Relaxed structures from a DFT study of these cases:
- solid Zn(hfac)2; molecular crystal, 4 formula units per primitive cell, an ordered model of a disordered crystal
- gaseous Zn(hfac)2; 4 formula units per primitive cell, an ordered model of a disordered crystal

They can include metastable forms, forms that only their symmetry keeps from distorting, and reference structures, such as a clean host or a free molecule. Many lattices were held, and may come from another functional.

The crystal (ZnC10H2O4F12), relaxed in rev-vdW-DF2 with the lattice free:
{"group": "C2/c", "cell": {"a": 20.524, "b": 7.447, "c": 20.453, "beta": 110.97}, "sites": [["C", "8f", 0.012, 0.2236, 0.9105], ["C", "8f", 0.0371, 0.1096, 0.6355], ["C", "8f", 0.0589, 0.3293, 0.8917], ["C", "8f", 0.0812, 0.0081, 0.1052], ["C", "8f", 0.1128, 0.4365, 0.9515], ["C", "8f", 0.1268, 0.3863, 0.2406], ["C", "8f", 0.1392, 0.175, 0.3369], ["C", "8f", 0.1652, 0.4922, 0.7052], ["C", "8f", 0.1673, 0.2839, 0.298], ["C", "8f", 0.1899, 0.0716, 0.4001], ["F", "8f", 0.0504, 0.1735, 0.0885], ["F", "8f", 0.0808, 0.4219, 0.4701], ["F", "8f", 0.0868, 0.0624, 0.5463], ["F", "8f", 0.1287, 0.4738, 0.6358], ["F", "8f", 0.142, 0.3322, 0.0091], ["F", "8f", 0.1466, 0.0342, 0.1523], ["F", "8f", 0.1646, 0.4981, 0.4321], ["F", "8f", 0.1695, 0.0824, 0.4561], ["F", "8f", 0.1727, 0.3245, 0.7344], ["F", "8f", 0.1902, 0.106, 0.8833], ["F", "8f", 0.2298, 0.4463, 0.2133], ["F", "8f", 0.2437, 0.3666, 0.5803], ["H", "8f", 0.0152, 0.2281, 0.9647], ["H", "8f", 0.2237, 0.2923, 0.3139], ["O", "8f", 0.0492, 0.0814, 0.7005], ["O", "8f", 0.0605, 0.4006, 0.2139], ["O", "8f", 0.0629, 0.3512, 0.8315], ["O", "8f", 0.0751, 0.1448, 0.3271], ["Zn", "4e", 0, 0.2212, 0.75], ["Zn", "4e", 0, 0.2585, 0.25]]}

A free molecule (10 C, 12 F, 2 H, 4 O and 1 Zn atoms), relaxed in rev-vdW-DF2:
29
pbc="F F F"
H 2.019 -2.329 -3.015
H -2.019 2.329 3.015
F 4.405 -0.032 -1.469
F 3.34 1.078 -3.04
F 3.91 -1.017 -3.368
F 0.525 -4.099 -3.255
F -0.43 -4.435 -1.306
F -1.495 -3.325 -2.876
F -1.112 1.399 4.947
F 0.937 0.76 4.484
F -0.69 -0.717 4.536
F -3.847 2.597 -0.139
F -3.323 3.717 1.676
F -2.22 4.074 -0.189
O 1.687 0.274 -0.948
O -0.464 -1.684 -0.877
O 0.091 -0.031 1.952
O -1.314 1.441 -0.127
C 1.511 -1.742 -2.256
C -1.511 1.742 2.256
C 2.11 -0.554 -1.821
C 0.288 -2.212 -1.76
C -0.604 0.759 2.671
C -1.794 2.007 0.91
C 3.46 -0.133 -2.439
C -0.278 -3.537 -2.313
C -0.37 0.554 4.182
C -2.811 3.116 0.569
Zn 0 0 0

A free molecule (10 C, 12 F, 2 H, 4 O and 1 Zn atoms), relaxed in rev-vdW-DF2:
29
pbc="F F F"
H -2.416 -2.84 -2.166
H 2.401 2.851 2.168
F -1.295 -4.401 0.883
F 0.387 -4.608 -0.517
F -1.674 -4.843 -1.235
F -3.591 -1.387 -3.568
F -3.845 0.512 -2.494
F -2.276 0.312 -4.02
F -1.102 3.157 3.176
F 0.952 3.345 3.932
F -0.214 1.534 4.363
F 4.553 0.945 -0.164
F 3.65 2.655 -1.207
F 4.335 2.87 0.868
O -0.118 -1.968 0.095
O -1.296 0.217 -1.419
O -0.312 0.975 1.641
O 1.811 0.712 -0.329
C -1.799 -2.13 -1.623
C 1.804 2.126 1.622
C -0.921 -2.621 -0.649
C -1.921 -0.769 -1.93
C 0.538 1.795 2.121
C 2.338 1.57 0.454
C -0.879 -4.141 -0.385
C -2.925 -0.337 -3.02
C 0.045 2.472 3.417
C 3.74 2.019 -0.01
Zn 0.03 -0.022 -0.004
